Relaxed structures: Sc2GaP3

In Sc2GaP3, every Sc atom was replaced by Ti, Y or Lu. Each began in the structure of Sc2GaP3, and the atoms and the lattice relaxed within its symmetry.

Sc2GaP3 (P-6m2), unstable to distortion according to a learned potential, relaxed in LDA:
{"group": "P-6m2", "cell": {"a": 3.645, "c": 9.114}, "sites": [["Ga", "1f", "2/3", "1/3", 0.5], ["P", "1a", 0, 0, 0], ["P", "2h", "1/3", "2/3", 0.3384], ["Sc", "2i", "2/3", "1/3", 0.1744]]}

Y2GaP3 (P-6m2), held on the lattice of Sc2GaP3, relaxed in LDA:
{"group": "P-6m2", "cell": {"a": 3.645, "c": 9.114}, "sites": [["Ga", "1f", "2/3", "1/3", 0.5], ["P", "1a", 0, 0, 0], ["P", "2h", "1/3", "2/3", 0.3551], ["Y", "2i", "2/3", "1/3", 0.1819]]}
